Relaxed structures: Fm-3m Al(100) on P63/mmc Zr2InN(10-10)

19 cells of Al(100) on 3 of Zr2InN(10-10), with [01-5] along [1-210]; the film is strained by +0.6% and −3.0% in the plane and +1.5% along its normal. The learned potential PET-MAD placed the film on the substrate, for up to three pairs of terminations. DFT then relaxed up to 6 Å on each side of the interface, with the rest of the substrate held and the rest of the film rigid, and the same atoms of each slab alone.

The interface (Al114In30N30Zr60), relaxed in r2SCAN+rVV10:
234
Lattice="-9.8561 0 0 -3.2854 -14.8756 0 0 0 40.32" pbc="T T F"
In -9.85 -3.721 6.824
In -6.565 -3.721 6.824
In -3.28 -3.721 6.824
Zr -8.211 -6.173 7.96
Zr -4.925 -6.173 7.96
Zr -1.64 -6.173 7.96
Zr -8.206 -1.269 7.961
Zr -4.921 -1.269 7.961
Zr -1.635 -1.269 7.961
N -9.852 -7.418 8.702
N -6.567 -7.418 8.702
N -3.282 -7.418 8.702
N -9.853 -0.024 8.698
N -6.568 -0.024 8.698
N -3.282 -0.024 8.698
Zr -11.5 -13.706 9.687
Zr -8.215 -13.706 9.687
Zr -4.929 -13.706 9.687
Zr -11.497 -8.609 9.693
Zr -8.211 -8.609 9.693
Zr -4.926 -8.609 9.693
In -8.216 -3.719 9.703
In -4.93 -3.719 9.703
In -1.645 -3.719 9.703
In -9.851 -11.157 10.415
In -6.566 -11.157 10.415
In -3.281 -11.157 10.415
Zr -9.857 -6.171 10.701
Zr -6.572 -6.171 10.701
Zr -3.286 -6.171 10.701
Zr -9.854 -1.267 10.702
Zr -6.569 -1.267 10.702
Zr -3.283 -1.267 10.702
N -11.498 -14.838 11.594
N -8.212 -14.838 11.594
N -4.927 -14.838 11.594
N -11.497 -7.469 11.596
N -8.212 -7.469 11.596
N -4.927 -7.469 11.596
Zr -9.858 -13.604 12.54
Zr -6.573 -13.604 12.54
Zr -3.288 -13.604 12.54
Zr -9.854 -8.712 12.54
Zr -6.569 -8.712 12.54
Zr -3.283 -8.712 12.54
In -9.864 -3.718 12.576
In -6.579 -3.718 12.576
In -3.293 -3.718 12.576
In -11.499 -11.157 13.477
In -8.213 -11.157 13.477
In -4.928 -11.157 13.477
Zr -8.213 -6.187 13.477
Zr -4.928 -6.187 13.477
Zr -1.643 -6.187 13.477
Zr -8.213 -1.251 13.477
Zr -4.928 -1.251 13.477
Zr -1.643 -1.251 13.477
N -9.856 -7.438 14.425
N -6.571 -7.438 14.425
N -3.285 -7.438 14.425
N -6.571 0 14.425
N -3.285 0 14.425
N 0 0 14.425
Zr -11.499 -13.625 15.373
Zr -8.213 -13.625 15.373
Zr -4.928 -13.625 15.373
Zr -11.499 -8.688 15.373
Zr -8.213 -8.688 15.373
Zr -4.928 -8.688 15.373
In -8.213 -3.719 15.373
In -4.928 -3.719 15.373
In -1.643 -3.719 15.373
In -9.824 -11.158 16.176
In -6.572 -11.157 16.196
In -3.316 -11.155 16.175
Zr -9.856 -6.168 16.292
Zr -6.564 -6.167 16.299
Zr -3.287 -6.171 16.304
Zr -9.855 -1.27 16.292
Zr -6.569 -1.267 16.304
Zr -3.292 -1.271 16.299
N -8.209 -7.387 17.269
N -4.919 -7.388 17.287
N -1.641 -7.385 17.283
N -8.214 -0.053 17.284
N -1.647 -0.051 17.269
N -4.937 -0.05 17.286
Zr -9.862 -13.635 18.191
Zr -6.579 -13.631 18.153
Zr -3.288 -13.637 18.168
Zr -9.852 -8.676 18.167
Zr -6.562 -8.683 18.154
Zr -3.279 -8.678 18.192
In -9.854 -3.719 18.3
In -6.546 -3.714 18.337
In -3.311 -3.724 18.333
In -11.497 -11.157 18.69
In -8.195 -11.162 18.875
In -4.948 -11.152 18.866
Zr -8.199 -6.187 19.142
Zr -1.656 -1.254 19.14
Zr -4.926 -6.225 19.197
Zr -1.637 -6.183 19.161
Zr -8.218 -1.253 19.164
Zr -4.93 -1.212 19.195
N -6.576 -7.404 20.027
N -3.279 -7.376 20.042
N -9.816 -7.34 20.006
N -6.574 -0.059 20.043
N -0.039 -0.1 20.006
N -3.281 -0.036 20.025
Zr -4.949 -13.719 20.927
Zr -8.192 -8.602 20.928
Zr -11.569 -13.88 21.097
Zr -8.23 -13.714 21.083
Zr -4.908 -8.593 21.089
Zr -11.427 -8.43 21.094
In -9.986 -11.214 21.224
In -3.163 -11.101 21.213
In -6.562 -11.155 21.385
Al -1.617 -6.051 23.148
Al -7.685 -5.347 23.189
Al -3.752 -4.377 23.181
Al -9.847 -3.705 23.159
Al -6.078 -3.027 23.18
Al -2.147 -2.055 23.188
Al -8.221 -1.363 23.153
Al -5.32 -6.702 23.294
Al -4.513 -0.703 23.302
Al -3.865 -14.661 23.398
Al -6.271 -13.217 23.436
Al -6.852 -9.068 23.435
Al -9.253 -7.617 23.394
Al -9.968 -13.893 23.478
Al -12.254 -12.371 23.545
Al -8.461 -11.546 23.533
Al -4.658 -10.733 23.535
Al -10.719 -9.907 23.545
Al -3.154 -8.391 23.48
Al -3.445 -6.382 25.345
Al -9.533 -5.629 25.29
Al -5.695 -4.848 25.306
Al -1.882 -4.069 25.252
Al -7.952 -3.338 25.253
Al -4.137 -2.559 25.308
Al -10.156 -1.777 25.291
Al -6.389 -1.025 25.348
Al -4.322 -12.751 25.445
Al -6.559 -11.142 25.408
Al -8.797 -9.53 25.444
Al -7.252 -7.154 25.39
Al -2.581 -0.253 25.393
Al -11.903 -14.331 25.464
Al -8.1 -13.538 25.462
Al -10.357 -11.934 25.471
Al -2.762 -10.347 25.473
Al -5.02 -8.744 25.463
Al -11.071 -7.949 25.463
Al -3.956 -14.7 27.433
Al -6.204 -13.116 27.447
Al -12.269 -12.332 27.445
Al -8.46 -11.54 27.445
Al -4.658 -10.741 27.445
Al -10.706 -9.95 27.445
Al -6.914 -9.165 27.447
Al -9.162 -7.581 27.432
Al -5.359 -6.798 27.427
Al -1.551 -6.016 27.41
Al -7.606 -5.24 27.386
Al -3.794 -4.47 27.383
Al -9.844 -3.704 27.371
Al -6.039 -2.936 27.384
Al -2.227 -2.167 27.386
Al -8.282 -1.39 27.412
Al -4.474 -0.608 27.427
Al -10.004 -13.913 27.453
Al -3.115 -8.369 27.453
Al -11.92 -14.273 29.434
Al -8.116 -13.49 29.434
Al -4.311 -12.707 29.434
Al -10.363 -11.924 29.434
Al -6.559 -11.141 29.434
Al -2.755 -10.358 29.434
Al -8.807 -9.575 29.434
Al -5.003 -8.792 29.434
Al -11.055 -8.009 29.434
Al -7.251 -7.226 29.434
Al -3.447 -6.443 29.434
Al -9.499 -5.66 29.434
Al -5.695 -4.878 29.434
Al -1.891 -4.095 29.434
Al -7.943 -3.312 29.434
Al -4.139 -2.529 29.434
Al -10.191 -1.746 29.434
Al -6.386 -0.963 29.434
Al -2.582 -0.18 29.434
Al -3.964 -14.663 31.469
Al -10.016 -13.88 31.469
Al -6.212 -13.097 31.469
Al -12.264 -12.314 31.469
Al -8.46 -11.531 31.469
Al -4.656 -10.748 31.469
Al -10.708 -9.965 31.469
Al -6.904 -9.182 31.469
Al -3.1 -8.399 31.469
Al -9.152 -7.616 31.469
Al -5.348 -6.833 31.469
Al -1.543 -6.05 31.469
Al -7.595 -5.267 31.469
Al -3.791 -4.484 31.469
Al -9.843 -3.702 31.469
Al -6.039 -2.919 31.469
Al -2.235 -2.136 31.469
Al -8.287 -1.353 31.469
Al -4.483 -0.57 31.469
Al -11.918 -14.273 33.518
Al -8.114 -13.49 33.518
Al -4.309 -12.707 33.518
Al -10.362 -11.924 33.518
Al -6.557 -11.141 33.518
Al -2.753 -10.358 33.518
Al -8.805 -9.575 33.518
Al -5.001 -8.792 33.518
Al -11.053 -8.009 33.518
Al -7.249 -7.226 33.518
Al -3.445 -6.443 33.518
Al -9.497 -5.66 33.518
Al -5.693 -4.878 33.518
Al -1.889 -4.095 33.518
Al -7.941 -3.312 33.518
Al -4.137 -2.529 33.518
Al -10.189 -1.746 33.518
Al -6.385 -0.963 33.518
Al -2.58 -0.18 33.518

The strained slab of Fm-3m Al(100) alone (Al114), relaxed in r2SCAN+rVV10:
114
Lattice="-9.8561 0 0 -3.2854 -14.8756 0 0 0 24" pbc="T T F"
Al -3.962 -14.663 6.899
Al -10.014 -13.88 6.899
Al -6.21 -13.097 6.899
Al -12.262 -12.314 6.899
Al -8.457 -11.531 6.899
Al -4.653 -10.748 6.899
Al -10.705 -9.965 6.899
Al -6.901 -9.182 6.899
Al -3.097 -8.4 6.899
Al -9.149 -7.617 6.899
Al -5.345 -6.834 6.899
Al -1.541 -6.051 6.899
Al -7.593 -5.268 6.899
Al -3.789 -4.485 6.899
Al -9.841 -3.702 6.899
Al -6.037 -2.919 6.899
Al -2.232 -2.136 6.899
Al -8.285 -1.353 6.899
Al -4.48 -0.57 6.899
Al -11.917 -14.27 8.948
Al -8.113 -13.487 8.948
Al -4.309 -12.704 8.948
Al -10.361 -11.922 8.948
Al -6.556 -11.139 8.948
Al -2.752 -10.356 8.948
Al -8.804 -9.573 8.948
Al -5 -8.79 8.948
Al -11.052 -8.007 8.948
Al -7.248 -7.224 8.948
Al -3.444 -6.441 8.948
Al -9.496 -5.658 8.948
Al -5.692 -4.875 8.948
Al -1.888 -4.092 8.948
Al -7.94 -3.309 8.948
Al -4.136 -2.526 8.948
Al -10.188 -1.743 8.948
Al -6.383 -0.961 8.948
Al -2.579 -0.178 8.948
Al -3.964 -14.664 10.982
Al -10.016 -13.881 10.982
Al -6.212 -13.098 10.982
Al -12.264 -12.315 10.982
Al -8.46 -11.532 10.982
Al -4.656 -10.749 10.982
Al -10.708 -9.966 10.982
Al -6.904 -9.183 10.982
Al -3.099 -8.4 10.982
Al -9.151 -7.617 10.982
Al -5.347 -6.834 10.982
Al -1.543 -6.051 10.982
Al -7.595 -5.269 10.982
Al -3.791 -4.486 10.982
Al -9.843 -3.703 10.982
Al -6.039 -2.92 10.982
Al -2.235 -2.137 10.982
Al -8.287 -1.354 10.982
Al -4.483 -0.571 10.982
Al -11.919 -14.273 13.017
Al -8.115 -13.49 13.017
Al -4.311 -12.707 13.017
Al -10.363 -11.924 13.017
Al -6.559 -11.141 13.017
Al -2.755 -10.358 13.017
Al -8.806 -9.576 13.017
Al -5.002 -8.793 13.017
Al -11.054 -8.01 13.017
Al -7.25 -7.227 13.017
Al -3.446 -6.444 13.017
Al -9.498 -5.661 13.017
Al -5.694 -4.878 13.017
Al -1.89 -4.095 13.017
Al -7.942 -3.312 13.017
Al -4.138 -2.529 13.017
Al -10.19 -1.746 13.017
Al -6.386 -0.963 13.017
Al -2.582 -0.18 13.017
Al -3.963 -14.663 15.051
Al -10.015 -13.88 15.051
Al -6.211 -13.097 15.051
Al -12.263 -12.314 15.051
Al -8.459 -11.531 15.051
Al -4.655 -10.748 15.051
Al -10.707 -9.965 15.051
Al -6.903 -9.183 15.051
Al -3.099 -8.4 15.051
Al -9.151 -7.617 15.051
Al -5.347 -6.834 15.051
Al -1.543 -6.051 15.051
Al -7.595 -5.268 15.051
Al -3.791 -4.485 15.051
Al -9.843 -3.702 15.051
Al -6.038 -2.919 15.051
Al -2.234 -2.136 15.051
Al -8.286 -1.353 15.051
Al -4.482 -0.57 15.051
Al -11.917 -14.273 17.101
Al -8.113 -13.49 17.101
Al -4.309 -12.707 17.101
Al -10.361 -11.924 17.101
Al -6.557 -11.142 17.101
Al -2.753 -10.358 17.101
Al -8.805 -9.576 17.101
Al -5 -8.793 17.101
Al -11.053 -8.01 17.101
Al -7.248 -7.227 17.101
Al -3.444 -6.444 17.101
Al -9.496 -5.661 17.101
Al -5.692 -4.878 17.101
Al -1.888 -4.095 17.101
Al -7.94 -3.312 17.101
Al -4.136 -2.529 17.101
Al -10.188 -1.746 17.101
Al -6.384 -0.963 17.101
Al -2.58 -0.18 17.101
